Relaxed structures from a DFT study of a Si dangling bond (backed by three C) near the interface of nitrided SiO2 on the polar faces of 4H-SiC

They can include metastable forms and reference structures, such as a clean host or a free molecule. Learned potentials proposed many of the starting structures, and made any amorphous part.

A reaction's end (C83H4N13O63Si122, net moment 1 μB), relaxed in r2SCAN:
285
Lattice="11.0972 0 0 -0.4268 11.089 0 -0.4669 -0.38 26.8402" pbc="T T T"
C 7.98 0.701 0.553
C 2.021 2.059 0.721
C 3.282 7.288 0.703
C 0.204 7.948 0.696
C 10.124 2.939 0.804
C 6.336 6.516 0.763
N 5 1.378 0.93
C 1.21 5.058 0.871
N 8.37 8.786 0.894
N 5.4 9.566 0.873
N 2.444 10.25 0.947
N 10.538 10.971 0.904
N 7.09 3.608 0.977
N 4.188 4.285 0.978
N 9.246 5.824 1.012
Si 9.724 1.135 1.318
Si 5.023 7.853 1.291
Si 1.989 8.551 1.341
Si 10.041 9.289 1.304
Si 7.098 10.006 1.264
Si 1.571 0.324 1.369
Si 6.675 1.903 1.36
Si 3.752 2.589 1.37
Si 0.758 3.332 1.434
Si 8.771 4.136 1.439
Si 5.837 4.777 1.444
Si 2.939 5.515 1.435
Si 8.044 7.076 1.413
Si 4.134 10.758 1.37
Si -0.163 6.25 1.476
C 9.678 1.134 3.22
C 6.705 1.857 3.249
C 4.989 7.773 3.205
C 1.987 8.497 3.236
C 10.12 9.239 3.217
C 7.124 10.029 3.192
C 1.572 0.379 3.256
C 3.707 2.592 3.265
C 0.74 3.334 3.3
C 8.826 4.088 3.305
C 5.85 4.829 3.308
C 2.877 5.564 3.301
C -0.124 6.288 3.325
C 7.975 7.057 3.286
C 4.136 10.734 3.256
Si 6.271 0.141 3.885
Si 3.281 0.871 3.898
Si 0.294 1.605 3.893
Si 8.401 2.354 3.897
Si 5.42 3.09 3.905
Si 2.448 3.83 3.921
Si 10.542 4.562 3.931
Si 7.551 5.329 3.929
Si 4.578 6.063 3.913
Si 1.586 6.787 3.917
Si 9.685 7.539 3.914
Si 6.694 8.298 3.868
Si 3.705 9.007 3.872
Si 0.717 9.739 3.881
Si 8.832 10.487 3.853
C 6.27 0.139 5.786
C 3.283 0.876 5.79
C 0.294 1.609 5.784
C 8.406 2.352 5.79
C 5.426 3.093 5.793
C 2.442 3.836 5.804
C 10.543 4.57 5.81
C 7.552 5.325 5.809
C 4.574 6.064 5.8
C 1.582 6.792 5.806
C 9.683 7.538 5.799
C 6.69 8.283 5.776
C 3.706 9.005 5.778
C 0.723 9.738 5.778
C 8.831 10.481 5.76
Si 1.576 0.372 6.404
Si 9.684 1.111 6.401
Si 6.701 1.861 6.422
Si 3.721 2.602 6.417
Si 0.73 3.337 6.417
Si 8.827 4.085 6.415
Si 5.846 4.823 6.426
Si 2.871 5.565 6.425
Si -0.133 6.306 6.419
Si 7.973 7.051 6.426
Si 4.989 7.785 6.425
Si 2.003 8.514 6.429
Si 10.113 9.259 6.416
Si 7.123 10 6.412
Si 4.134 10.732 6.414
C 1.578 0.369 8.286
C 9.685 1.107 8.28
C 6.7 1.865 8.311
C 3.726 2.606 8.297
C 0.731 3.341 8.298
C 8.822 4.092 8.288
C 5.842 4.821 8.312
C 2.873 5.566 8.305
C -0.138 6.312 8.297
C 7.976 7.047 8.318
C 4.988 7.78 8.316
C 2.002 8.514 8.328
C 10.116 9.263 8.309
C 7.122 9.997 8.306
C 4.131 10.733 8.308
Si -0.123 -0.103 8.94
Si 7.98 0.632 8.942
Si 4.991 1.369 8.944
Si 2.029 2.083 8.896
Si 10.087 2.841 8.876
Si 7.125 3.595 8.943
Si 1.159 5.1 8.902
Si 9.262 5.809 8.947
Si 8.409 8.774 8.945
Si 5.41 9.502 8.947
Si 4.139 4.33 8.955
Si 6.266 6.545 8.95
Si 3.286 7.284 8.972
Si 0.288 8.025 8.96
Si 2.425 10.239 8.959
C 10.081 2.84 10.727
C 7.981 0.632 10.836
C 4.985 1.374 10.842
C 2.038 2.073 10.759
C 7.133 3.598 10.842
C 1.161 5.113 10.766
C 9.262 5.81 10.848
C 6.268 6.53 10.84
C 8.421 8.784 10.835
C 5.394 9.505 10.837
C -0.116 -0.094 10.85
C 4.141 4.332 10.868
C 3.289 7.281 10.879
C 0.278 8.022 10.874
C 2.415 10.235 10.874
Si 0.727 3.341 11.163
Si 9.698 1.144 11.441
Si 6.697 1.872 11.446
Si 8.86 4.073 11.445
Si 1.582 0.398 11.508
Si 3.699 2.606 11.472
Si 5.859 4.823 11.488
Si 2.847 5.553 11.499
Si -0.13 6.283 11.498
Si 7.959 7.072 11.458
Si 5.029 7.772 11.518
Si 1.988 8.498 11.496
Si 10.112 9.282 11.483
Si 7.102 9.973 11.462
Si 4.132 10.734 11.463
C 0.729 3.333 12.889
C 9.725 1.177 13.348
C 6.676 1.895 13.323
C 8.016 7.037 13.336
C 7.111 10.059 13.349
C 3.682 2.614 13.387
C 8.898 4.051 13.371
C 5.898 4.837 13.415
C 2.82 5.502 13.442
C 1.956 8.494 13.392
C 10.1 9.312 13.407
C 4.131 10.718 13.362
C 1.585 0.419 13.508
C -0.129 6.259 13.472
C 4.92 7.715 13.46
Si 6.675 8.276 13.663
Si 6.25 0.177 13.947
Si 0.355 1.844 13.911
Si 8.402 2.36 13.931
Si 2.207 3.739 13.901
Si -0.378 4.384 13.915
Si 3.665 8.994 13.943
Si 3.327 0.892 14.018
Si 5.416 3.131 14.002
Si 7.66 5.321 13.951
Si 9.674 7.58 13.977
Si 8.801 10.57 13.952
Si 4.537 5.962 14.081
Si 1.572 6.737 14.094
Si 0.705 9.75 14.082
C 0.732 3.3 15.211
O 3.633 0.964 15.649
O 8.383 2.19 15.577
O 7.957 5.424 15.574
O 6.709 8.29 15.599
O 3.49 8.981 15.581
O 8.547 10.721 15.606
N 6.296 0.38 15.715
O 4.541 5.666 15.725
N 9.442 7.791 15.713
N 5.38 3.092 15.771
N 0.72 9.429 15.839
N 1.647 6.81 15.881
H 7.65 8.408 15.895
H 6.14 8.953 16.032
Si 7.923 0.759 16.204
Si 5.051 1.457 16.311
H 0.717 3.272 16.3
Si 2.133 8.456 16.309
Si 9.004 6.279 16.459
O 10.392 5.442 16.704
Si -0.625 8.776 16.729
Si 5.01 4.482 16.751
Si 0.639 6.26 17.195
O 6.119 5.162 17.74
O 0.03 7.678 17.741
O 7.918 0.861 17.786
O 8.248 6.729 17.788
O 2.586 8.446 17.84
O 4.903 1.503 17.93
O 3.914 3.92 17.851
O 9.729 9.667 17.861
Si 6.883 6.329 18.548
O 1.173 5.657 18.625
O 5.993 7.686 18.685
O 0.302 0.615 18.821
Si 3.996 2.58 18.773
O 2.514 1.983 18.991
Si 10.01 10.461 19.24
Si 7.625 0.391 19.296
O 6.042 10.33 19.332
Si 2.477 8.851 19.386
O 2.102 10.421 19.434
Si 1.725 0.731 19.594
O 9.012 -0.218 19.815
Si 5.553 8.827 19.759
O 7.428 5.807 19.967
Si 0.685 6.371 20.043
O 3.964 8.747 20.001
O 7.403 1.741 20.149
O 10.142 6.21 20.127
O 1.436 7.832 20.11
O 4.63 2.804 20.233
O -0.382 9.795 20.576
Si 8.807 5.519 20.774
O 8.926 3.89 20.884
O 1.387 0.867 21.186
O 6.24 8.432 21.157
Si 7.915 2.708 21.36
O 1.191 5.644 21.404
Si 5.125 2.612 21.757
Si 0.199 10.664 21.846
O 6.545 3.382 21.925
O 5.437 1.067 22.16
O 8.578 6.143 22.236
O 7.584 10.422 22.167
O 8.651 1.827 22.507
Si 6.601 9.198 22.52
O 10.514 0.023 22.792
O 3.978 3.112 22.761
O 1.262 9.9 22.802
Si 8.96 0.318 23.016
Si 1.289 5.778 23.009
O 5.297 9.801 23.252
O 2.341 6.921 23.449
Si 5.274 0.232 23.54
Si 7.728 6.608 23.51
O 7.334 8.162 23.472
O 1.829 4.369 23.56
O 6.396 5.701 23.672
O -0.104 6.123 23.74
O 3.712 0.225 23.868
Si 3.181 3.656 24.049
Si 2.032 10.355 24.164
O 8.608 0 24.579
O 4.586 7.314 24.689
O 6.132 0.861 24.782
O 4.199 4.675 24.785
Si 5.294 5.859 24.835
O 8.633 6.531 24.825
Si 2.99 7.522 24.795
O 2.574 9.058 24.935
O 1.499 0.128 25.127
O 2.644 2.527 25.075
Si 10.124 6.046 25.106
O -0.06 2.153 25.211
O 8.265 2.359 25.35
Si 7.592 0.86 25.524
O 9.977 4.462 25.463
Si 1.417 1.649 25.688
Si 9.728 2.905 25.827
O 2.528 6.699 26.123
O -0.288 7.142 26.125
O 6.126 5.867 26.212
H 0.788 4.684 26.621

A reaction's end (C83H4N13O63Si122, net moment 1 μB), relaxed in r2SCAN:
285
Lattice="11.0972 0 0 -0.4268 11.089 0 -0.4669 -0.38 26.8402" pbc="T T T"
C 7.982 0.702 0.557
C 2.022 2.059 0.722
C 3.282 7.289 0.704
C 0.203 7.948 0.693
C 10.125 2.939 0.805
C 6.338 6.516 0.762
N 5.001 1.379 0.932
C 1.211 5.059 0.872
N 8.37 8.787 0.895
N 5.401 9.567 0.875
N 2.445 10.251 0.95
N 10.539 10.972 0.906
N 7.09 3.609 0.979
N 4.189 4.286 0.981
N 9.246 5.825 1.014
Si 9.725 1.136 1.319
Si 5.024 7.854 1.288
Si 1.99 8.552 1.34
Si 10.042 9.29 1.304
Si 7.099 10.008 1.264
Si 1.572 0.325 1.37
Si 6.676 1.904 1.361
Si 3.753 2.59 1.371
Si 0.759 3.333 1.434
Si 8.772 4.137 1.439
Si 5.838 4.778 1.444
Si 2.94 5.516 1.436
Si 8.045 7.077 1.413
Si 4.135 10.759 1.37
Si -0.163 6.251 1.474
C 9.679 1.135 3.222
C 4.99 7.775 3.205
C 1.988 8.499 3.237
C 10.121 9.241 3.218
C 7.125 10.03 3.194
C 1.574 0.38 3.259
C 6.706 1.859 3.252
C 3.708 2.593 3.267
C 0.741 3.336 3.3
C 8.827 4.09 3.306
C 5.852 4.83 3.309
C 2.878 5.566 3.303
C -0.124 6.289 3.325
C 7.976 7.059 3.287
C 4.138 10.735 3.257
Si 6.272 0.142 3.886
Si 3.283 0.872 3.9
Si 0.296 1.607 3.893
Si 8.403 2.355 3.898
Si 5.422 3.092 3.907
Si 2.449 3.831 3.921
Si 10.543 4.563 3.93
Si 7.552 5.33 3.929
Si 4.579 6.065 3.913
Si 1.587 6.789 3.916
Si 9.686 7.54 3.913
Si 6.695 8.299 3.868
Si 3.706 9.008 3.871
Si 0.717 9.74 3.882
Si 8.833 10.489 3.854
C 6.272 0.141 5.788
C 3.286 0.876 5.794
C 0.296 1.61 5.785
C 8.408 2.354 5.791
C 5.427 3.097 5.796
C 2.443 3.837 5.804
C 10.544 4.572 5.809
C 7.553 5.327 5.81
C 4.576 6.066 5.801
C 1.583 6.794 5.806
C 9.684 7.54 5.8
C 6.691 8.285 5.777
C 3.707 9.007 5.78
C 0.723 9.739 5.78
C 8.832 10.483 5.761
Si 1.577 0.374 6.405
Si 9.686 1.113 6.4
Si 6.702 1.863 6.422
Si 3.723 2.604 6.418
Si 0.732 3.339 6.415
Si 8.829 4.088 6.414
Si 5.847 4.828 6.428
Si 2.872 5.567 6.423
Si -0.133 6.307 6.418
Si 7.974 7.053 6.425
Si 4.99 7.787 6.424
Si 2.003 8.517 6.428
Si 10.113 9.261 6.417
Si 7.125 10.002 6.412
Si 4.137 10.733 6.418
C 1.58 0.37 8.287
C 9.686 1.11 8.279
C 6.702 1.868 8.312
C 3.728 2.609 8.297
C 0.732 3.342 8.296
C 8.823 4.095 8.288
C 5.843 4.827 8.318
C 2.873 5.568 8.302
C -0.138 6.314 8.296
C 7.976 7.05 8.319
C 4.989 7.783 8.318
C 2.002 8.517 8.328
C 10.115 9.265 8.313
C 7.123 10 8.307
C 4.135 10.733 8.316
Si -0.121 -0.1 8.942
Si 7.983 0.636 8.938
Si 4.993 1.373 8.946
Si 2.03 2.085 8.896
Si 10.09 2.844 8.874
Si 7.126 3.599 8.943
Si 1.159 5.101 8.899
Si 9.263 5.812 8.942
Si 8.408 8.777 8.948
Si 4.14 4.333 8.957
Si 6.268 6.552 8.955
Si 3.284 7.286 8.964
Si 0.288 8.027 8.96
Si 5.416 9.502 8.952
Si 2.426 10.241 8.961
C 10.083 2.843 10.723
C -0.114 -0.091 10.849
C 7.985 0.644 10.835
C 4.988 1.375 10.842
C 2.04 2.075 10.758
C 7.132 3.605 10.838
C 1.16 5.115 10.761
C 9.266 5.81 10.847
C 8.41 8.785 10.843
C 4.141 4.336 10.867
C 6.27 6.552 10.855
C 3.275 7.28 10.873
C 0.276 8.025 10.871
C 5.41 9.494 10.852
C 2.419 10.237 10.874
Si 0.728 3.343 11.163
Si 9.706 1.152 11.445
Si 8.86 4.07 11.446
Si 1.585 0.402 11.512
Si 6.695 1.881 11.452
Si 3.7 2.608 11.475
Si 5.859 4.827 11.494
Si 2.84 5.55 11.503
Si -0.125 6.284 11.501
Si 7.984 7.056 11.457
Si 4.98 7.763 11.503
Si 1.981 8.505 11.5
Si 10.114 9.287 11.488
Si 7.117 10.011 11.457
Si 4.136 10.736 11.472
C 0.733 3.338 12.888
C 9.723 1.18 13.346
C 6.68 1.891 13.322
C 7.988 7.075 13.332
C 7.108 10.021 13.337
C 3.682 2.619 13.387
C 8.896 4.057 13.357
C 5.898 4.827 13.412
C 2.824 5.518 13.433
C 4.962 7.746 13.429
C 1.963 8.498 13.387
C 10.107 9.318 13.404
C 4.132 10.726 13.362
C 1.587 0.424 13.506
C -0.131 6.262 13.46
Si 0.356 1.849 13.912
Si 8.403 2.369 13.935
Si 2.211 3.753 13.904
Si -0.382 4.389 13.91
Si 3.679 9.002 13.944
Si 8.799 10.566 13.948
Si 6.252 0.167 13.956
Si 3.328 0.896 14.021
Si 5.415 3.127 14.009
Si 7.657 5.338 13.953
Si 9.674 7.588 13.975
Si 6.682 8.291 13.975
Si 4.559 5.972 14.094
Si 1.57 6.743 14.096
Si 0.713 9.755 14.087
C 0.729 3.309 15.209
H 6.209 6.567 15.241
O 3.628 0.967 15.649
O 8.392 2.196 15.578
O 8.064 5.376 15.555
O 6.602 8.413 15.625
O 3.482 8.973 15.568
O 8.541 10.736 15.592
N 6.297 0.421 15.701
O 4.382 5.597 15.723
N 9.51 7.771 15.7
N 5.367 3.094 15.775
N 0.733 9.444 15.841
N 1.641 6.82 15.878
H 7.437 8.622 16.064
Si 7.915 0.764 16.205
Si 5.049 1.456 16.312
H 0.71 3.284 16.297
Si 2.139 8.461 16.311
Si 9.038 6.29 16.46
Si -0.608 8.775 16.724
Si 4.968 4.472 16.755
O 10.411 5.441 16.75
Si 0.655 6.271 17.208
O 6.103 5.196 17.676
O 7.917 0.862 17.787
O 8.234 6.756 17.755
O 0.049 7.693 17.754
O 2.593 8.442 17.842
O 9.737 9.672 17.846
O 4.898 1.495 17.931
O 3.912 3.91 17.882
Si 6.877 6.337 18.517
O 1.203 5.669 18.633
O 5.981 7.672 18.711
O 0.29 0.621 18.831
Si 3.997 2.562 18.788
O 2.51 1.978 19.005
Si 10.006 10.455 19.234
Si 7.622 0.384 19.294
O 6.034 10.335 19.346
Si 2.478 8.851 19.386
O 2.09 10.419 19.426
Si 1.717 0.727 19.599
O 9.005 -0.24 19.81
Si 5.547 8.828 19.76
O 7.442 5.767 19.916
Si 0.695 6.374 20.046
O 3.959 8.758 20.012
O 10.152 6.203 20.119
O 1.44 7.836 20.121
O 7.415 1.734 20.154
O 4.636 2.782 20.245
O -0.385 9.788 20.573
Si 8.809 5.51 20.751
O 8.939 3.885 20.889
O 1.384 0.857 21.194
O 6.232 8.434 21.164
Si 7.927 2.703 21.361
O 1.197 5.643 21.406
Si 5.138 2.604 21.767
Si 0.195 10.652 21.846
O 6.556 3.376 21.929
O 5.448 1.061 22.174
O 8.558 6.15 22.205
O 7.577 10.426 22.172
O 8.662 1.826 22.513
Si 6.598 9.199 22.523
O 10.512 0.006 22.798
O 3.991 3.109 22.772
O 1.259 9.891 22.806
Si 8.961 0.315 23.018
Si 1.296 5.774 23.009
O 5.299 9.795 23.271
Si 7.726 6.607 23.492
O 2.346 6.918 23.453
O 7.338 8.163 23.473
Si 5.275 0.226 23.551
O 1.836 4.367 23.562
O 6.391 5.704 23.666
O -0.099 6.118 23.739
O 3.71 0.221 23.872
Si 3.188 3.655 24.053
Si 2.03 10.351 24.164
O 8.609 0 24.585
O 4.587 7.315 24.704
O 6.129 0.859 24.796
O 4.202 4.676 24.794
Si 5.297 5.86 24.836
O 8.633 6.518 24.805
Si 2.99 7.521 24.799
O 2.571 9.056 24.941
O 1.499 0.126 25.13
O 2.648 2.527 25.08
Si 10.124 6.043 25.1
O -0.059 2.152 25.213
O 8.264 2.361 25.354
Si 7.593 0.86 25.526
O 9.98 4.462 25.468
Si 1.419 1.647 25.688
Si 9.729 2.905 25.827
O 2.522 6.699 26.127
O -0.296 7.143 26.123
O 6.134 5.864 26.213
H 0.79 4.685 26.622

A reaction's end (C83H4N13O63Si122, net moment 1 μB), relaxed in HSE06:
285
Lattice="11.0972 0 0 -0.4268 11.089 0 -0.4669 -0.38 26.8402" pbc="T T T"
C 7.986 0.699 0.568
C 2.028 2.06 0.737
C 3.285 7.291 0.713
C 0.202 7.944 0.702
C 10.126 2.938 0.826
C 6.333 6.517 0.773
C 1.211 5.059 0.891
N 8.37 8.786 0.917
N 5.402 9.565 0.898
N 10.541 10.969 0.925
N 5.003 1.377 0.954
N 7.092 3.608 0.999
N 4.191 4.285 1.001
N 9.245 5.823 1.036
N 2.447 10.248 0.969
Si 9.727 1.132 1.336
Si 5.023 7.854 1.314
Si 10.042 9.286 1.322
Si 7.1 10.006 1.284
Si 1.574 0.323 1.386
Si 6.678 1.902 1.378
Si 3.757 2.589 1.391
Si 8.043 7.076 1.43
Si 1.988 8.549 1.356
Si 4.136 10.758 1.393
Si 0.762 3.332 1.452
Si 8.772 4.136 1.46
Si 5.839 4.778 1.462
Si 2.942 5.516 1.452
Si -0.165 6.249 1.494
C 9.679 1.133 3.235
C 4.989 7.774 3.223
C 1.988 8.497 3.249
C 10.122 9.238 3.231
C 7.125 10.03 3.207
C 1.574 0.379 3.271
C 6.707 1.856 3.264
C 3.708 2.592 3.281
C 0.742 3.334 3.315
C 8.827 4.088 3.323
C 5.852 4.829 3.324
C 2.878 5.565 3.316
C -0.124 6.288 3.341
C 7.974 7.057 3.3
C 4.137 10.734 3.274
Si 6.272 0.141 3.899
Si 3.282 0.871 3.911
Si 0.296 1.605 3.905
Si 8.403 2.353 3.91
Si 5.422 3.09 3.917
Si 2.45 3.83 3.933
Si 10.543 4.561 3.943
Si 7.552 5.329 3.942
Si 4.579 6.064 3.926
Si 1.586 6.787 3.929
Si 9.684 7.539 3.925
Si 6.694 8.299 3.881
Si 3.704 9.006 3.885
Si 0.718 9.739 3.892
Si 8.834 10.486 3.865
C 6.271 0.139 5.795
C 3.283 0.876 5.8
C 0.295 1.609 5.793
C 8.407 2.352 5.799
C 5.427 3.093 5.801
C 2.442 3.837 5.813
C 10.544 4.57 5.819
C 7.552 5.325 5.818
C 4.575 6.064 5.809
C 1.583 6.792 5.815
C 9.682 7.538 5.808
C 6.69 8.284 5.785
C 3.705 9.005 5.787
C 0.723 9.737 5.786
C 8.831 10.48 5.768
Si 1.576 0.371 6.409
Si 9.684 1.11 6.405
Si 6.701 1.861 6.428
Si 3.722 2.602 6.422
Si 0.731 3.337 6.422
Si 8.827 4.085 6.42
Si 5.846 4.823 6.432
Si 2.871 5.565 6.43
Si -0.134 6.306 6.424
Si 7.973 7.051 6.432
Si 4.989 7.785 6.431
Si 2.003 8.514 6.436
Si 10.113 9.259 6.421
Si 7.123 10 6.418
Si 4.134 10.732 6.42
C 1.577 0.367 8.288
C 9.684 1.106 8.281
C 6.699 1.865 8.314
C 3.727 2.607 8.299
C 0.731 3.341 8.302
C 8.821 4.092 8.29
C 5.841 4.821 8.315
C 2.873 5.566 8.306
C -0.139 6.312 8.298
C 7.975 7.047 8.321
C 4.987 7.78 8.319
C 2.001 8.514 8.331
C 10.115 9.263 8.311
C 7.121 9.997 8.309
C 4.13 10.732 8.311
Si -0.123 -0.104 8.941
Si 7.98 0.632 8.941
Si 4.991 1.369 8.943
Si 2.029 2.081 8.893
Si 10.086 2.84 8.872
Si 7.124 3.595 8.943
Si 1.159 5.102 8.899
Si 9.262 5.809 8.946
Si 8.409 8.775 8.945
Si 5.41 9.502 8.948
Si 4.139 4.33 8.956
Si 6.265 6.545 8.951
Si 3.285 7.284 8.972
Si 0.287 8.025 8.96
Si 2.424 10.239 8.96
C 10.079 2.839 10.72
C -0.116 -0.094 10.847
C 7.981 0.633 10.831
C 4.984 1.373 10.838
C 2.039 2.071 10.754
C 7.132 3.599 10.838
C 1.161 5.115 10.76
C 9.262 5.809 10.844
C 6.267 6.531 10.838
C 8.418 8.785 10.832
C 5.393 9.503 10.835
C 4.141 4.332 10.864
C 3.286 7.28 10.874
C 0.276 8.022 10.87
C 2.413 10.234 10.871
Si 0.726 3.341 11.144
Si 9.697 1.145 11.433
Si 6.696 1.873 11.438
Si 8.859 4.072 11.437
Si 7.96 7.07 11.449
Si 1.581 0.398 11.504
Si 3.698 2.606 11.465
Si 5.859 4.824 11.483
Si 2.845 5.552 11.494
Si -0.131 6.282 11.493
Si 5.024 7.77 11.511
Si 1.985 8.496 11.488
Si 10.11 9.282 11.476
Si 7.101 9.977 11.452
Si 4.131 10.733 11.456
C 0.728 3.333 12.868
C 9.725 1.178 13.336
C 6.674 1.897 13.312
C 8.015 7.039 13.325
C 7.108 10.06 13.336
C 3.68 2.616 13.377
C 8.9 4.051 13.358
C 5.899 4.837 13.407
C 2.817 5.5 13.433
C 1.953 8.491 13.381
C 10.097 9.313 13.396
C 4.129 10.718 13.351
C 1.583 0.42 13.496
C -0.131 6.257 13.46
C 4.919 7.713 13.45
Si 6.673 8.278 13.652
Si 6.248 0.18 13.933
Si 0.354 1.846 13.889
Si 8.4 2.36 13.916
Si 2.203 3.738 13.882
Si -0.378 4.383 13.896
Si 7.663 5.322 13.936
Si 3.662 8.992 13.93
Si 8.796 10.572 13.938
Si 3.326 0.893 14.004
Si 5.413 3.132 13.991
Si 9.673 7.579 13.964
Si 4.535 5.958 14.07
Si 1.569 6.736 14.083
Si 0.703 9.748 14.066
C 0.729 3.299 15.181
O 3.635 0.966 15.63
O 8.381 2.19 15.56
O 7.967 5.425 15.556
O 6.721 8.305 15.576
O 3.482 8.978 15.564
O 8.541 10.725 15.588
N 6.294 0.384 15.697
O 4.537 5.655 15.712
N 9.439 7.792 15.7
N 5.377 3.092 15.759
N 0.717 9.423 15.817
N 1.643 6.808 15.867
H 7.665 8.394 15.861
H 6.177 8.986 16.004
Si 7.918 0.763 16.184
Si 5.048 1.459 16.292
H 0.713 3.267 16.269
Si 2.125 8.453 16.286
Si 9.008 6.278 16.443
Si 5.011 4.48 16.742
O 10.395 5.442 16.686
Si -0.621 8.774 16.711
Si 0.636 6.26 17.182
O 6.119 5.167 17.724
O 0.026 7.675 17.721
O 7.911 0.861 17.765
O 8.247 6.722 17.77
O 2.569 8.455 17.818
O 9.76 9.675 17.847
O 4.898 1.501 17.91
O 3.927 3.916 17.851
Si 6.887 6.325 18.536
O 1.164 5.66 18.615
O 6.001 7.679 18.687
O 0.294 0.631 18.821
Si 3.997 2.57 18.761
O 2.513 1.977 18.968
Si 10.014 10.468 19.23
Si 7.623 0.381 19.269
O 6.04 10.324 19.302
Si 2.468 8.853 19.363
O 2.087 10.42 19.421
Si 1.723 0.734 19.582
Si 5.547 8.828 19.742
O 9.004 -0.241 19.783
O 7.438 5.802 19.951
Si 0.683 6.372 20.034
O 3.958 8.748 19.966
O 7.406 1.721 20.134
O 10.143 6.197 20.127
O 1.429 7.834 20.087
O 4.616 2.77 20.23
O -0.382 9.82 20.577
Si 8.808 5.5 20.764
O 8.922 3.872 20.857
O 1.397 0.88 21.174
O 6.218 8.456 21.15
Si 7.91 2.695 21.339
O 1.188 5.667 21.405
Si 5.124 2.601 21.751
Si 0.203 10.69 21.842
O 6.541 3.376 21.891
O 5.446 1.068 22.18
O 8.575 6.101 22.234
O 7.616 10.406 22.164
O 8.632 1.825 22.498
Si 6.616 9.199 22.512
O 10.521 0.059 22.786
O 3.989 3.111 22.762
O 1.26 9.931 22.806
Si 8.964 0.325 23.013
Si 1.29 5.776 23.011
O 5.335 9.811 23.27
O 7.347 8.141 23.438
O 1.841 4.364 23.532
Si 7.736 6.59 23.504
O 2.332 6.917 23.466
Si 5.291 0.233 23.557
O 6.403 5.695 23.694
O -0.095 6.104 23.762
O 3.731 0.211 23.884
Si 3.187 3.658 24.042
Si 2.035 10.363 24.169
O 8.609 0.007 24.575
O 4.581 7.313 24.678
O 6.142 0.863 24.801
O 4.197 4.68 24.781
Si 5.29 5.863 24.842
O 8.643 6.532 24.817
Si 2.988 7.524 24.803
O 2.558 9.055 24.932
O 1.514 0.142 25.137
O 2.644 2.54 25.077
Si 10.126 6.043 25.122
O -0.05 2.166 25.237
O 8.279 2.355 25.37
Si 7.603 0.859 25.535
O 9.973 4.466 25.494
Si 1.427 1.659 25.702
Si 9.736 2.908 25.852
O 2.548 6.718 26.147
O -0.297 7.136 26.15
O 6.098 5.881 26.231
H 0.784 4.684 26.643
